Relaxed structures: Fm-3m Pt(111) on I4/mcm Ni2B(110)

9 cells of Pt(111) on 4 of Ni2B(110), with [1-10] along [1-1-1]; the film is strained by +0.5% and −3.7% in the plane and +2.3% along its normal. The learned potential PET-MAD placed the film on the substrate, for up to three pairs of terminations. DFT then relaxed up to 6 Å on each side of the interface, with the rest of the substrate held and the rest of the film rigid, and the same atoms of each slab alone.

The interface (B32Ni64Pt54), relaxed in r2SCAN+rVV10:
150
Lattice="8.1275 0 0 -3.7973 7.1859 0 0 0 40.32" pbc="T T F"
Ni -0.41 2.691 7.003
Ni 3.654 2.691 7.003
Ni -2.309 6.284 7.003
Ni 1.755 6.284 7.003
B 0.546 0.905 7.501
B 4.609 0.905 7.501
B 1.619 2.684 7.5
B 5.683 2.684 7.5
B -1.353 4.498 7.501
B 2.711 4.498 7.501
B -0.279 6.277 7.5
B 3.784 6.277 7.5
Ni 2.575 0.893 7.988
Ni 6.639 0.893 7.988
Ni 0.676 4.486 7.988
Ni 4.74 4.486 7.988
Ni 0.595 2.088 9.242
Ni 4.659 2.088 9.242
Ni -1.416 3.299 9.234
Ni 2.648 3.299 9.234
Ni -1.303 5.681 9.242
Ni 2.76 5.681 9.242
Ni -3.314 6.891 9.234
Ni 0.749 6.891 9.234
Ni 2.573 0.898 10.379
Ni 6.637 0.898 10.379
Ni 0.675 4.491 10.379
Ni 4.739 4.491 10.379
B 0.539 0.896 10.96
B 4.603 0.896 10.96
B 1.624 2.695 10.96
B 5.688 2.695 10.96
B -1.359 4.489 10.96
B 2.705 4.489 10.96
B -0.275 6.288 10.96
B 3.789 6.288 10.96
Ni -0.408 2.695 11.523
Ni 3.656 2.695 11.523
Ni -2.307 6.288 11.523
Ni 1.757 6.288 11.523
Ni 3.577 0.293 12.695
Ni 7.641 0.293 12.695
Ni 1.569 1.503 12.695
Ni 5.633 1.503 12.695
Ni 1.678 3.886 12.695
Ni 5.742 3.886 12.695
Ni -0.329 5.096 12.695
Ni 3.735 5.096 12.695
Ni -0.408 2.695 13.867
Ni 3.656 2.695 13.867
Ni -2.307 6.288 13.867
Ni 1.757 6.288 13.867
B 0.541 0.898 14.435
B 4.605 0.898 14.435
B 1.624 2.695 14.435
B 5.688 2.695 14.435
B -1.357 4.491 14.435
B 2.706 4.491 14.435
B -0.275 6.288 14.435
B 3.789 6.288 14.435
Ni 2.571 0.9 14.997
Ni 6.635 0.898 15
Ni 0.674 4.493 14.998
Ni 4.739 4.491 14.997
Ni 0.588 2.095 16.185
Ni 4.653 2.097 16.165
Ni -1.409 3.298 16.184
Ni 2.65 3.299 16.168
Ni -1.313 5.687 16.163
Ni 2.759 5.685 16.173
Ni -3.311 6.897 16.17
Ni 0.753 6.894 16.173
Ni 2.556 0.91 17.329
Ni 6.631 0.899 17.338
Ni 0.673 4.499 17.333
Ni 4.743 4.49 17.33
B 0.534 0.895 17.921
B 4.622 0.922 17.894
B 1.625 2.705 17.915
B 5.672 2.688 17.908
B -1.357 4.51 17.902
B 2.678 4.477 17.896
B -0.287 6.265 17.887
B 3.79 6.322 17.902
Ni -0.412 2.698 18.559
Ni 3.646 2.701 18.558
Ni -2.315 6.296 18.559
Ni 1.754 6.292 18.577
Ni 3.539 0.315 19.446
Ni 3.761 5.078 19.454
Ni 7.645 0.289 19.582
Ni 1.556 1.519 19.591
Ni 5.598 1.517 19.573
Ni 1.682 3.891 19.571
Ni 5.757 3.885 19.566
Ni -0.351 5.122 19.561
Pt -0.425 2.747 21.166
Pt 0.832 0.349 21.741
Pt 6.247 0.344 21.721
Pt 2.283 2.759 21.732
Pt 4.985 2.753 21.706
Pt -1.697 5.148 21.696
Pt 1.023 5.165 21.694
Pt 3.545 0.362 21.833
Pt 3.722 5.154 21.839
Pt 0.916 1.948 24.022
Pt 6.371 1.952 23.997
Pt -0.335 4.31 23.986
Pt 3.645 1.952 24.092
Pt 2.357 4.331 24.096
Pt 5.085 4.334 24.072
Pt -1.609 6.718 24.09
Pt 1.118 6.721 24.093
Pt 3.813 6.745 24.106
Pt -1.693 3.523 26.341
Pt -0.43 1.14 26.368
Pt 2.279 1.129 26.387
Pt 4.996 1.131 26.377
Pt 1.005 3.52 26.363
Pt 3.724 3.521 26.395
Pt -2.957 5.92 26.396
Pt -0.25 5.911 26.376
Pt 2.457 5.918 26.407
Pt 0.938 0.305 28.682
Pt 3.647 0.305 28.682
Pt 6.356 0.305 28.682
Pt -0.328 2.7 28.682
Pt 2.381 2.7 28.682
Pt 5.09 2.7 28.682
Pt -1.594 5.096 28.682
Pt 1.115 5.096 28.682
Pt 3.824 5.096 28.682
Pt 1.001 1.899 30.986
Pt 3.71 1.899 30.986
Pt 6.419 1.899 30.986
Pt -0.265 4.295 30.986
Pt 2.444 4.295 30.986
Pt 5.154 4.295 30.986
Pt -1.53 6.69 30.986
Pt 1.179 6.69 30.986
Pt 3.888 6.69 30.986
Pt -0.383 1.104 33.33
Pt 2.327 1.104 33.33
Pt 5.036 1.104 33.33
Pt -1.648 3.499 33.33
Pt 1.061 3.499 33.33
Pt 3.77 3.499 33.33
Pt -2.914 5.895 33.33
Pt -0.205 5.895 33.33
Pt 2.504 5.895 33.33

The strained slab of Fm-3m Pt(111) alone (Pt54), relaxed in r2SCAN+rVV10:
54
Lattice="8.1275 0 0 -3.7973 7.1859 0 0 0 25.6" pbc="T T F"
Pt 0.675 0.468 7.021
Pt 3.385 0.468 7.021
Pt 6.094 0.468 7.021
Pt -0.59 2.863 7.021
Pt 2.119 2.863 7.021
Pt 4.828 2.863 7.021
Pt -1.856 5.258 7.021
Pt 0.853 5.258 7.021
Pt 3.562 5.258 7.021
Pt 0.828 2.009 9.356
Pt 3.537 2.009 9.357
Pt 6.247 2.009 9.356
Pt -0.438 4.404 9.356
Pt 2.272 4.404 9.356
Pt 4.981 4.404 9.357
Pt -1.703 6.8 9.357
Pt 1.006 6.8 9.356
Pt 3.715 6.8 9.356
Pt -0.5 1.179 11.653
Pt 2.209 1.179 11.653
Pt 4.918 1.179 11.653
Pt -1.766 3.574 11.653
Pt 0.944 3.574 11.653
Pt 3.653 3.574 11.653
Pt -3.031 5.969 11.653
Pt -0.322 5.969 11.653
Pt 2.387 5.969 11.653
Pt 0.889 0.343 13.95
Pt 3.599 0.343 13.95
Pt 6.308 0.343 13.95
Pt -0.376 2.738 13.95
Pt 2.333 2.738 13.95
Pt 5.042 2.738 13.95
Pt -1.642 5.133 13.95
Pt 1.067 5.133 13.95
Pt 3.776 5.133 13.95
Pt 0.953 1.937 16.253
Pt 3.662 1.937 16.253
Pt 6.371 1.937 16.253
Pt -0.313 4.332 16.253
Pt 2.396 4.332 16.253
Pt 5.106 4.332 16.253
Pt -1.579 6.728 16.253
Pt 1.131 6.728 16.253
Pt 3.84 6.728 16.253
Pt -0.431 1.142 18.597
Pt 2.279 1.142 18.597
Pt 4.988 1.142 18.597
Pt -1.696 3.537 18.597
Pt 1.013 3.537 18.597
Pt 3.722 3.537 18.597
Pt -2.962 5.932 18.597
Pt -0.253 5.932 18.597
Pt 2.456 5.932 18.597

The interface (B32Ni64Pt54), relaxed in r2SCAN+rVV10:
150
Lattice="8.1275 0 0 -3.7973 7.1859 0 0 0 40.32" pbc="T T F"
Ni 0.599 2.091 7.082
Ni 4.662 2.091 7.082
Ni -1.412 3.301 7.082
Ni 2.652 3.301 7.082
Ni -1.3 5.684 7.082
Ni 2.764 5.684 7.082
Ni -3.311 6.894 7.082
Ni 0.753 6.894 7.082
Ni 2.576 0.899 8.019
Ni 6.639 0.899 8.019
Ni 0.677 4.492 8.019
Ni 4.741 4.492 8.019
B 0.541 0.9 8.681
B 4.605 0.9 8.681
B 1.624 2.696 8.682
B 5.688 2.696 8.682
B -1.358 4.493 8.681
B 2.706 4.493 8.681
B -0.275 6.289 8.682
B 3.789 6.289 8.682
Ni -0.408 2.697 9.286
Ni 3.656 2.697 9.286
Ni -2.307 6.29 9.286
Ni 1.757 6.29 9.286
Ni 3.577 0.296 10.418
Ni 7.641 0.296 10.418
Ni 1.57 1.504 10.416
Ni 5.634 1.504 10.416
Ni 1.678 3.889 10.418
Ni 5.742 3.889 10.418
Ni -0.329 5.097 10.416
Ni 3.735 5.097 10.416
Ni -0.408 2.695 11.592
Ni 3.656 2.695 11.592
Ni -2.307 6.288 11.592
Ni 1.757 6.288 11.592
B 0.541 0.898 12.16
B 4.605 0.898 12.16
B 1.624 2.695 12.16
B 5.688 2.695 12.16
B -1.357 4.491 12.16
B 2.706 4.491 12.16
B -0.275 6.288 12.16
B 3.789 6.288 12.16
Ni 2.573 0.898 12.728
Ni 6.637 0.898 12.728
Ni 0.674 4.491 12.728
Ni 4.738 4.491 12.728
Ni 0.596 2.09 13.9
Ni 4.66 2.09 13.9
Ni -1.412 3.3 13.9
Ni 2.652 3.3 13.9
Ni -1.303 5.683 13.9
Ni 2.761 5.683 13.9
Ni -3.311 6.893 13.9
Ni 0.753 6.893 13.9
Ni 2.571 0.906 15.071
Ni 6.642 0.896 15.079
Ni 0.692 4.482 15.071
Ni 4.732 4.491 15.071
B 0.548 0.902 15.643
B 4.612 0.899 15.641
B 5.691 2.69 15.641
B -1.352 4.482 15.624
B -0.264 6.289 15.624
B 3.79 6.281 15.643
B 1.63 2.7 15.657
B 2.706 4.485 15.657
Ni -0.398 2.692 16.212
Ni 3.659 2.694 16.208
Ni -2.299 6.284 16.191
Ni 1.765 6.282 16.211
Ni -0.295 5.078 17.334
Ni 3.593 0.275 17.356
Ni 7.63 0.302 17.382
Ni 1.575 1.483 17.39
Ni 5.624 1.511 17.396
Ni 1.706 3.872 17.436
Ni 5.769 3.884 17.356
Ni 3.757 5.104 17.389
Ni 3.604 2.729 18.542
Ni -2.273 6.271 18.524
Ni -0.417 2.683 18.588
Ni 1.767 6.306 18.588
B 0.527 0.878 19.08
B 4.593 0.891 19.094
B 1.592 2.588 19.148
B 5.691 2.712 19.093
B -1.28 4.518 19.061
B 2.79 4.575 19.149
B -0.258 6.213 19.059
B 3.803 6.313 19.084
Ni 2.66 0.78 19.64
Ni 4.888 4.475 19.638
Ni 6.567 0.944 19.712
Ni 0.703 4.477 19.657
Pt 4.544 2.168 20.905
Pt -3.468 7 20.954
Pt 1.644 2.37 21.26
Pt 3.014 4.641 21.262
Pt -0.977 2.233 21.832
Pt 1.914 7.025 21.837
Pt -2.322 4.621 21.866
Pt -0.827 7.103 21.871
Pt 0.325 4.718 21.964
Pt 3.057 1.506 23.944
Pt 4.443 3.807 23.941
Pt 0.382 1.419 23.973
Pt 1.796 3.834 23.986
Pt -2.206 6.245 24.037
Pt 3.271 6.213 23.976
Pt 5.745 1.455 24.059
Pt -0.955 3.814 24.155
Pt 0.529 6.275 24.157
Pt 1.685 0.64 26.32
Pt 3.123 3.038 26.274
Pt 4.571 5.429 26.32
Pt 7.119 0.63 26.354
Pt 4.393 0.655 26.373
Pt 0.431 3.023 26.371
Pt 5.822 3.027 26.372
Pt -0.849 5.431 26.391
Pt 1.878 5.424 26.372
Pt -0.936 2.218 28.658
Pt 1.773 2.218 28.658
Pt 4.482 2.218 28.658
Pt -2.202 4.614 28.658
Pt 0.508 4.614 28.658
Pt 3.217 4.614 28.658
Pt -3.467 7.009 28.658
Pt -0.758 7.009 28.658
Pt 1.951 7.009 28.658
Pt 0.393 1.417 30.962
Pt 3.103 1.417 30.962
Pt 5.812 1.417 30.962
Pt -0.872 3.813 30.962
Pt 1.837 3.813 30.962
Pt 4.546 3.813 30.962
Pt -2.138 6.208 30.962
Pt 0.571 6.208 30.962
Pt 3.28 6.208 30.962
Pt 1.719 0.622 33.306
Pt 4.428 0.622 33.306
Pt 7.137 0.622 33.306
Pt 0.453 3.018 33.306
Pt 3.162 3.018 33.306
Pt 5.871 3.018 33.306
Pt -0.813 5.413 33.306
Pt 1.897 5.413 33.306
Pt 4.606 5.413 33.306
